Relaxed structures from a DFT study of an O vacancy near the interface of Al2O3 on cation-terminated In0.5Ga0.5As(001)

They can include metastable forms and reference structures, such as a clean host or a free molecule. Learned potentials proposed many of the starting structures, and made any amorphous part.

A periodic cell (Al116As96Ga56H4In56O195, charge +1, net moment 1 μB), relaxed in HSE06:
523
Lattice="11.849 11.7451 0 -11.849 11.7451 0 0.4268 0.5867 31.418" pbc="T T T"
In -5.332 5.623 0.027
Ga -2.758 3.137 0.105
O -3.99 10.582 0.121
O 7.863 10.6 0.102
In -11.385 11.851 0.067
In 0.502 11.871 0.101
Ga 2.607 3.345 0.208
Ga 2.704 15.043 0.243
In -0.439 6.617 0.276
In -0.445 18.367 0.29
Ga 5.836 6.287 0.401
In 6.139 11.819 0.439
In -5.758 11.738 0.453
Ga -8.952 9.159 0.834
Ga -2.895 9.262 0.839
Ga 8.944 9.286 0.82
Ga 2.926 9.213 0.912
As 4.394 16.501 1.527
As 4.261 4.851 1.603
As -1.598 4.73 1.668
As -4.324 13.505 1.696
As 7.641 13.558 1.665
As -1.63 16.501 1.66
As 1.672 1.693 1.815
As -4.327 7.46 1.758
As 1.514 7.519 1.848
As 7.423 7.549 1.796
As 1.678 13.449 1.849
As 1.535 19.216 1.826
As -1.33 10.795 1.865
As 10.529 10.771 1.881
As -7.455 10.607 2.019
As 4.437 10.693 2.04
In 0.039 3.238 3.125
In 0.022 14.999 3.114
In 5.927 15.026 3.088
In -5.944 15.075 3.071
Ga -2.861 12.104 3.239
Ga 9.017 12.124 3.236
Ga -3.011 17.825 3.243
Ga 3.1 17.838 3.2
Ga -2.962 6.091 3.268
Ga 3.002 6.161 3.3
In -5.858 8.96 3.289
In 0.052 9.162 3.326
In 0.077 20.867 3.312
In 5.973 9.064 3.382
Ga -8.852 12.115 3.392
Ga 2.994 12.137 3.429
As -4.237 10.537 4.641
As 1.671 16.397 4.636
As -1.538 1.858 4.718
As -4.328 4.639 4.703
As 1.638 4.648 4.683
As -7.518 7.604 4.742
As -1.559 7.607 4.69
As 7.64 10.593 4.683
As -7.41 13.595 4.703
As -1.561 13.608 4.699
As 4.459 13.585 4.74
As -4.357 16.397 4.707
As -1.59 19.351 4.659
As 4.314 7.649 4.781
As -10.176 10.562 4.787
As 1.669 10.574 4.806
In -5.831 12.029 6.114
In 0.07 17.898 6.098
In 0.037 0.327 6.163
Ga -2.926 3.244 6.205
Ga 3.024 3.24 6.188
In -5.874 6.149 6.174
In 0.066 6.161 6.15
In 5.958 6.168 6.188
Ga -8.828 9.101 6.236
Ga -2.905 9.091 6.163
Ga 8.955 9.1 6.166
In 6.025 12.041 6.166
In 0.023 12.09 6.16
Ga -2.936 14.988 6.195
Ga 3.025 14.994 6.182
Ga 3.003 9.124 6.276
As 1.659 1.763 7.64
As -1.532 4.709 7.639
As -4.278 7.634 7.632
As 7.573 7.644 7.631
As -7.429 10.589 7.631
As -1.545 10.577 7.617
As 10.315 10.574 7.628
As -4.273 13.485 7.644
As 1.655 13.519 7.635
As -1.53 16.459 7.614
As 1.632 19.357 7.636
As 4.379 4.7 7.657
As 1.633 7.619 7.669
As 4.419 10.596 7.661
As 7.591 13.498 7.671
As 4.384 16.448 7.654
In 0.059 3.229 9.109
Ga -2.892 6.178 9.099
Ga 3.021 6.16 9.12
In -5.863 9.105 9.111
In 0.032 9.11 9.104
In 5.987 9.104 9.125
Ga -8.815 12.04 9.1
Ga -2.896 12.025 9.112
Ga 8.963 12.024 9.124
Ga 3.026 12.053 9.11
In -5.86 14.972 9.106
In 0.053 14.982 9.101
In 5.988 14.982 9.116
Ga -2.887 17.923 9.087
Ga 3.018 17.908 9.106
In 0.046 20.843 9.097
As -10.203 10.569 10.55
As -4.25 4.714 10.568
As 1.643 4.714 10.575
As -1.526 7.619 10.586
As 4.407 7.602 10.58
As -4.255 10.551 10.58
As 1.64 10.574 10.553
As 7.599 10.551 10.586
As -7.454 13.51 10.571
As -1.519 13.492 10.576
As 4.394 13.517 10.577
As 10.337 13.49 10.587
As -4.248 16.456 10.554
As 1.641 16.464 10.568
As -1.522 19.362 10.58
As 4.403 19.352 10.57
Ga 3.019 3.248 12.01
Ga -2.872 3.251 12.024
Ga -2.905 9.063 12.047
Ga 2.99 9.067 11.981
Ga 8.95 9.06 12.046
In -5.817 12.069 12.025
In 6.032 12.071 12.026
Ga -2.874 14.996 12.018
Ga 3.014 14.999 12.009
Ga 2.994 20.811 11.981
In -5.82 6.175 12.072
In 0.076 6.172 12.084
In 6.034 6.166 12.072
In 0.07 12.026 12.07
In 11.927 12.02 12.072
In 0.077 17.917 12.083
As -7.459 10.532 13.364
As 4.389 10.532 13.361
As 1.646 1.829 13.491
As -1.494 4.669 13.546
As 4.41 4.678 13.488
As -1.543 10.515 13.502
As 10.31 10.512 13.502
As -4.234 13.569 13.49
As 1.642 13.576 13.488
As 7.617 13.568 13.492
As -1.496 16.413 13.542
As 4.408 16.428 13.486
As -4.21 7.6 13.585
As 1.656 7.66 13.554
As -4.208 19.342 13.583
As 1.656 19.406 13.553
Ga -8.78 12.034 14.769
Ga 3.067 12.035 14.765
Ga 3.05 6.139 14.943
In -5.869 9.161 14.889
In 5.979 9.159 14.885
Ga -2.868 12.059 14.902
Ga 8.984 12.058 14.902
Ga 3.05 17.886 14.941
In -5.881 14.963 14.997
In 5.967 14.966 14.993
In 0.08 3.243 15.091
Ga -2.832 6.082 15.076
In -0.046 9.019 15.054
In 0.078 14.99 15.088
Ga -2.833 17.825 15.074
In -0.042 20.766 15.055
As -10.255 10.719 16.224
As 1.595 10.716 16.22
As -4.399 10.776 16.314
As 7.451 10.772 16.31
As -7.327 13.236 16.332
As 4.523 13.237 16.327
As 4.501 7.588 16.377
As 4.503 19.331 16.377
As 1.766 4.713 16.492
As -1.478 13.367 16.487
As 10.374 13.365 16.488
As -4.212 16.299 16.528
As 7.637 16.3 16.526
As 1.766 16.459 16.486
As -1.451 7.457 16.677
As -1.453 19.203 16.671
Ga 2.899 9.069 17.415
Ga 2.901 20.814 17.411
Ga -3.087 9.117 17.493
Ga 8.763 9.118 17.495
Ga -8.764 14.664 17.634
Ga 3.087 14.665 17.628
In -5.435 6.46 17.791
In 6.413 6.462 17.787
In 0.419 0.521 18.012
In 0.419 12.264 18.002
Ga -2.976 14.583 18.008
Ga 8.875 14.586 18.004
O 1.546 8.005 18.173
O 1.543 19.752 18.162
In 0.505 6.2 18.304
In -5.748 12.148 18.281
In 6.106 12.148 18.274
In 0.497 17.948 18.287
O -4.465 8.169 18.385
O 7.389 8.167 18.388
O 1.639 2.133 18.589
O 1.642 13.874 18.581
O -3.982 13.243 18.928
O 7.87 13.244 18.924
O 4.358 15.085 18.944
H -2.213 3.733 19.027
O -7.494 15.079 18.951
H -2.215 15.477 19.03
O -9.003 10.022 19.095
O 2.845 10.024 19.098
O -3.07 10.153 19.124
O 8.78 10.159 19.122
O 3.402 6.02 19.527
O 3.416 17.776 19.516
Al 1.393 8.986 19.608
O -7.477 12.449 19.602
O 4.378 12.45 19.593
Al 1.391 20.732 19.598
O -6.09 10.259 19.68
O 5.76 10.257 19.678
O 0.764 16.376 19.746
O 0.762 4.633 19.766
Al 4.609 4.837 19.793
Al -4.603 9.299 19.754
Al 7.248 9.301 19.754
Al 4.615 16.588 19.789
O -5.759 17.584 19.779
O 6.103 17.58 19.784
O -0.302 9.343 19.857
O -0.175 11.768 19.921
O 11.678 11.774 19.933
O -0.302 21.095 19.854
Al 1.194 2.967 20.075
Al -1.622 10.633 20.12
Al 10.227 10.641 20.125
Al -7.773 10.791 20.146
Al 4.08 10.793 20.142
Al 1.195 14.711 20.064
O -0.013 6.966 20.474
O -0.017 18.712 20.461
Al -7.433 13.994 20.576
Al 4.422 14 20.564
Al -3.789 13.217 20.746
Al 8.063 13.223 20.741
O -0.335 2.502 20.823
O -0.333 14.243 20.815
O -5.53 13.945 20.9
O 6.325 13.956 20.895
Al 3.143 6.815 21.005
O 2.322 8.326 20.963
Al 3.15 18.566 20.997
O 2.313 20.07 20.956
O 2.643 2.936 21.094
O -2.228 12.232 21.112
O 9.621 12.235 21.114
O 2.643 14.682 21.085
Al 0.507 5.52 21.248
O -4.608 8.208 21.188
O 7.236 8.208 21.189
Al 0.518 17.266 21.224
Al 6.24 6.711 21.343
Al -0.794 8.345 21.342
Al -0.793 20.092 21.334
Al -5.602 6.711 21.351
O -2.212 9.546 21.418
O -7.045 15.767 21.378
O 4.801 15.77 21.372
O -2.215 21.285 21.41
O -3.23 14.837 21.494
O 8.619 14.841 21.497
Al -0.379 12.578 21.602
Al 11.469 12.585 21.619
O -8.615 10.627 21.804
O 3.24 10.626 21.804
Al -1.504 3.283 21.94
O -4.45 11.929 21.922
O 7.397 11.929 21.909
Al -1.501 15.028 21.929
Al -5.092 15.423 21.899
Al 6.764 15.431 21.904
O 2.169 5.666 22.005
O 4.601 6.929 21.994
O 2.173 17.411 21.984
O 4.604 18.679 21.986
O -0.837 4.907 22.233
O -7.492 12.947 22.173
O 4.363 12.95 22.154
O -0.824 16.651 22.209
O -4.864 17.176 22.328
O 6.983 17.18 22.347
Al 3.117 4.081 22.438
O -10.557 12.667 22.385
O 1.294 12.667 22.365
Al 3.122 15.833 22.424
O -1.909 7.391 22.466
Al -3.311 8.549 22.486
O 0.394 9.043 22.523
Al 2.211 9.253 22.482
O -1.907 19.134 22.461
Al -3.312 20.292 22.479
O 0.384 20.785 22.53
Al 2.201 20.999 22.473
Al -5.811 12.834 22.602
Al 6.042 12.839 22.588
Al -2.814 11.474 22.79
Al 9.028 11.485 22.793
Al -8.928 12.119 22.81
Al 2.928 12.128 22.787
O -0.928 11.437 23.016
O 10.911 11.432 23.02
O -0.794 2.317 23.251
O -0.794 14.078 23.252
O -5.259 14.432 23.352
O 6.577 14.435 23.35
Al -1.523 6.028 23.481
Al -1.491 17.77 23.455
O 1.65 3.74 23.605
O 2.937 8.099 23.647
O 1.658 15.491 23.597
O 2.929 19.844 23.631
O 4.203 4.759 23.695
O -3.261 9.954 23.661
O 8.584 9.952 23.656
O 4.202 16.508 23.687
Al 1.077 2.056 23.783
Al 3.848 6.557 23.789
O -4.21 7.68 23.821
Al 0.007 10.213 23.806
Al 1.082 13.808 23.758
Al 3.857 18.31 23.791
O -4.207 19.414 23.822
Al -0.001 21.959 23.815
O 8.886 12.896 23.946
Al -4.507 5.976 24.029
O -2.949 12.882 23.954
Al -4.48 17.704 23.996
O 1.83 10.307 24.086
O 1.827 22.064 24.073
O -2.846 5.17 24.236
O -2.821 16.894 24.181
O 2.85 13.031 24.331
O -0.058 6.359 24.441
O -5.625 12.2 24.38
O 6.226 12.191 24.357
O -9.005 13.032 24.355
O -0.045 18.091 24.442
Al -4.454 13.5 24.586
Al 7.382 13.51 24.588
Al 1.217 5.1 24.712
Al 1.247 16.846 24.719
O 5.292 6.778 24.781
O 5.308 18.547 24.754
Al -1.48 13.4 24.89
Al 10.353 13.416 24.893
Al -3.647 8.929 25.084
Al 8.225 8.927 25.078
Al 2.437 8.957 25.112
Al 2.44 20.713 25.093
O 0.281 1.447 25.23
O -0.792 9.535 25.216
O 0.296 13.175 25.201
Al 5.08 16.432 25.237
Al -6.766 16.471 25.248
O -4.989 16.537 25.216
O 6.846 16.535 25.237
O -0.788 21.286 25.239
O 2.663 5.923 25.253
O 2.682 17.682 25.255
O -5.466 9.543 25.402
O 6.396 9.507 25.415
O -2.337 19.294 25.536
O -2.352 7.557 25.557
Al -3.231 15.869 25.627
Al -3.278 4.136 25.711
Al -0.419 7.757 25.706
Al -0.396 19.5 25.7
O -1.586 3.344 25.781
Al 6.13 11.21 25.83
Al 3.765 13.213 25.843
O -1.551 15.081 25.8
Al 5.426 8.132 25.922
Al -6.424 8.156 25.908
Al -5.719 11.229 25.864
Al -8.116 13.236 25.877
O 4.673 14.787 25.944
O -3.951 14.271 26.037
O -7.205 14.825 25.975
O 7.865 14.255 26.056
O 1.275 8.306 26.233
O 3.759 8.716 26.248
O 1.284 20.043 26.21
O 3.758 20.509 26.221
O 1.046 4.307 26.296
O -2.044 12.233 26.289
O 9.789 12.232 26.269
O 1.096 16.037 26.297
O 4.63 11.8 26.504
O -7.205 11.858 26.553
O -3.224 9.703 26.668
O 8.632 9.674 26.683
Al -1.525 10.479 26.661
Al 10.326 10.497 26.697
Al 0.767 1.046 26.838
Al 0.833 12.741 26.778
O 4.546 5.388 26.946
O 4.571 17.103 26.913
Al 2.616 5.103 26.998
O 0.317 11.134 27.017
Al 2.667 16.847 27.019
Al -2.429 18.414 27.045
Al -0.412 3.664 27.083
O -0.69 6.567 27.058
Al -2.455 6.654 27.064
O -5.247 7.469 27.089
O -9.423 13.229 27.116
O 2.466 13.214 27.08
Al -0.334 15.355 27.076
O -0.677 18.308 27.063
O 0.269 22.919 27.069
O 6.538 7.47 27.194
O 6.996 12.025 27.189
O -4.838 12.051 27.219
O -3.126 16.812 27.158
O -3.094 5.037 27.258
Al -3.33 13.024 27.38
Al 8.497 13.015 27.351
Al 2.637 8.074 27.615
Al 2.625 19.833 27.595
Al -7.033 15.436 27.734
Al 4.897 15.4 27.716
O -0.205 13.747 27.833
O -0.261 2.073 27.872
O 1.947 6.442 27.986
Al 7.654 8.85 28.024
Al -4.19 8.857 28.02
O 1.942 18.184 27.987
Al 5.633 18.071 28.131
O 3.084 3.814 28.198
Al 5.534 6.364 28.216
O -0.986 9.423 28.158
O 3.145 15.535 28.193
O -1.001 21.188 28.224
Al 5.458 12.087 28.325
Al -6.395 12.153 28.349
O -5.761 9.693 28.445
O 4.963 13.82 28.433
Al -3.961 15.947 28.43
O 4.189 19.299 28.399
Al 0.282 6.206 28.451
O -2.97 7.475 28.474
O 4.178 7.569 28.502
O 6.086 9.729 28.454
Al 0.455 10.311 28.535
O -6.92 13.88 28.484
O -3.267 14.429 28.547
O 8.837 14.403 28.525
O 6.301 16.348 28.468
Al 0.287 17.918 28.462
O -2.983 19.187 28.464
O -5.624 16.432 28.558
Al 0.382 22.164 28.627
O -0.095 4.498 28.674
O 2.038 9.487 28.702
Al 3.148 13.662 28.716
Al 8.041 15.953 28.72
O -0.057 16.188 28.675
O 1.984 21.279 28.678
O 9.257 12.047 28.809
Al -8.758 13.697 28.751
O -2.513 12.129 28.866
O -8.099 11.92 29.138
O 3.762 11.869 29.101
Al -0.997 12.937 29.221
Al 10.567 13.165 29.216
Al -1.831 8.491 29.439
Al -6.638 8.556 29.422
Al 5.204 8.633 29.464
O 8.458 9.503 29.499
O -3.346 9.568 29.457
Al -1.849 20.201 29.457
O -0.364 7.214 29.674
Al -8.795 10.487 29.742
O 0.088 11.607 29.7
O -0.414 18.894 29.691
O -0.083 23.528 29.718
O -5.662 7.098 29.759
Al 3.042 10.496 29.793
Al -3.725 11.211 29.775
Al 8.081 11.163 29.761
O 6.536 12.041 29.819
O -5.296 12.054 29.817
O 1.749 2.148 29.929
O 1.819 13.807 29.89
Al 0.628 3.53 30.003
O 6.112 7.178 30.016
Al 0.738 15.206 29.977
O -3.525 4.737 30.44
O -0.753 14.204 30.508
O -0.96 2.681 30.561
O -7.657 9.384 30.57
O 4.208 9.425 30.635
H 4.196 14.964 30.724
H -7.687 15.135 30.696
O 1.447 4.672 31.042
O 1.535 16.338 31.034
O -1.42 8.79 31.174
O -9.697 10.793 31.219
O -1.435 20.522 31.189
O 2.192 10.819 31.288
In -2.428 15.397 31.291
